Relaxed structures from a DFT study of Ca in place of Ba at the 180° domain wall on (100) in tetragonal BaTiO3

They can include metastable forms and reference structures, such as a clean host or a free molecule. Learned potentials proposed many of the starting structures, and made any amorphous part.

The defect with the wall at one place (Ba35CaO108Ti36), relaxed in r2SCAN+rVV10:
180
Lattice="8.3186 0 0 0 7.8106 0 -0.0004 0 35.1627" pbc="T T T"
Ba 4.145 0.019 0.006
Ba 8.305 0.019 0.005
O 2.066 1.971 0.005
O 6.225 1.971 0.006
Ba 4.145 3.925 0.006
Ba 8.305 3.925 0.005
O 2.066 5.877 0.005
O 6.225 5.877 0.006
O 2.117 0.019 1.96
O 6.277 0.019 1.961
O 0.104 1.972 1.967
Ti 1.934 1.972 1.966
O 4.265 1.972 1.967
Ti 6.095 1.972 1.964
O 2.117 3.924 1.96
O 6.277 3.924 1.961
O 0.104 5.877 1.967
Ti 1.934 5.877 1.966
O 4.264 5.877 1.967
Ti 6.095 5.877 1.964
Ba 4.088 0.019 3.92
Ba 8.249 0.019 3.921
O 2.112 1.972 3.919
O 6.272 1.971 3.921
Ba 4.088 3.924 3.92
Ba 8.249 3.924 3.921
O 2.113 5.877 3.919
O 6.272 5.877 3.921
O 2.112 0.019 5.875
O 6.271 0.019 5.878
O 0.105 1.971 5.877
Ti 1.93 1.971 5.879
O 4.265 1.972 5.876
Ti 6.089 1.972 5.875
O 2.111 3.924 5.875
O 6.271 3.924 5.876
O 0.105 5.877 5.877
Ti 1.93 5.877 5.879
O 4.265 5.877 5.876
Ti 6.089 5.877 5.875
Ba 4.087 0.019 7.833
Ba 8.248 0.019 7.832
O 2.115 1.972 7.831
O 6.271 1.974 7.834
Ba 4.086 3.924 7.834
Ba 8.249 3.924 7.831
O 2.115 5.876 7.831
O 6.271 5.875 7.834
O 2.111 0.019 9.785
O 6.27 0.019 9.786
O 0.103 1.977 9.784
Ti 1.928 1.971 9.793
O 4.266 1.973 9.796
Ti 6.092 1.972 9.784
O 2.113 3.924 9.789
O 6.271 3.925 9.793
O 0.103 5.871 9.784
Ti 1.928 5.876 9.793
O 4.266 5.876 9.796
Ti 6.092 5.874 9.784
Ba 4.087 0.019 11.74
Ba 8.251 0.019 11.741
O 2.092 1.969 11.744
O 6.294 1.967 11.742
Ba 8.259 3.924 11.748
O 2.092 5.879 11.744
O 6.294 5.882 11.742
Ba 4.072 3.924 11.753
O 2.146 0.019 13.681
O 6.309 0.019 13.726
Ti 1.902 1.941 13.718
O 4.289 1.975 13.686
Ti 6.11 1.968 13.684
O 2.058 3.924 13.691
O 6.301 3.925 13.702
Ti 1.902 5.906 13.717
O 4.289 5.873 13.686
Ti 6.11 5.879 13.684
O 0.088 1.887 13.762
O 0.088 5.962 13.762
Ba 4.085 0.019 15.627
Ca 7.901 0.018 15.628
O 6.323 1.922 15.627
O 2.158 1.976 15.627
Ba 4.085 3.924 15.627
Ba 8.255 3.924 15.628
O 2.158 5.873 15.627
O 6.323 5.928 15.628
O 6.309 0.02 17.529
O 0.089 1.887 17.494
Ti 1.902 1.943 17.537
Ti 1.902 5.909 17.537
O 0.089 5.963 17.492
O 2.147 0.019 17.575
O 4.289 1.976 17.568
Ti 6.109 1.967 17.57
O 2.059 3.924 17.565
O 6.301 3.926 17.553
O 4.289 5.873 17.568
Ti 6.109 5.878 17.57
Ba 4.088 0.019 19.516
Ba 8.252 0.019 19.514
O 2.091 1.969 19.511
O 6.293 1.967 19.512
Ba 4.073 3.924 19.502
Ba 8.26 3.924 19.507
O 2.091 5.88 19.511
O 6.294 5.882 19.512
O 2.116 0.02 21.474
O 6.276 0.019 21.473
O 0.102 1.978 21.469
Ti 1.932 1.971 21.461
O 4.266 1.973 21.457
Ti 6.097 1.973 21.471
O 2.119 3.925 21.47
O 6.277 3.924 21.465
O 0.102 5.872 21.469
Ti 1.932 5.876 21.461
O 4.266 5.876 21.457
Ti 6.097 5.876 21.471
Ba 4.144 0.019 23.424
Ba 8.306 0.019 23.427
O 2.067 1.972 23.427
O 6.224 1.974 23.424
Ba 4.144 3.925 23.423
Ba 8.306 3.925 23.428
O 2.067 5.877 23.427
O 6.223 5.875 23.424
O 2.015 0.019 25.382
O 6.173 0.019 25.379
Ti 2.198 1.973 25.382
O 4.028 1.972 25.387
Ti 6.355 1.973 25.387
O 8.185 1.971 25.387
O 2.015 3.924 25.383
O 6.173 3.924 25.381
Ti 2.198 5.878 25.382
O 4.028 5.877 25.387
Ti 6.355 5.878 25.387
O 8.185 5.878 25.387
Ba 0.043 0.02 27.34
Ba 4.201 0.02 27.34
O 2.019 1.971 27.342
O 6.178 1.971 27.34
Ba 0.043 3.925 27.341
Ba 4.201 3.925 27.34
O 2.019 5.877 27.342
O 6.178 5.877 27.34
O 2.02 0.019 29.297
O 6.179 0.019 29.296
Ti 2.202 1.973 29.296
O 4.027 1.972 29.297
Ti 6.36 1.973 29.298
O 8.185 1.972 29.297
O 2.02 3.924 29.297
O 6.179 3.924 29.296
Ti 2.202 5.878 29.296
O 4.027 5.877 29.297
Ti 6.36 5.878 29.298
O 8.185 5.877 29.297
Ba 0.043 0.02 31.253
Ba 4.201 0.02 31.253
O 2.019 1.971 31.253
O 6.178 1.971 31.253
Ba 0.043 3.925 31.253
Ba 4.201 3.925 31.253
O 2.018 5.877 31.253
O 6.178 5.877 31.253
O 2.014 0.019 33.213
O 6.173 0.019 33.213
Ti 2.197 1.973 33.209
O 4.027 1.972 33.207
Ti 6.356 1.973 33.209
O 8.185 1.972 33.206
O 2.014 3.924 33.213
O 6.173 3.924 33.213
Ti 2.197 5.878 33.209
O 4.027 5.877 33.207
Ti 6.356 5.878 33.209
O 8.185 5.877 33.206
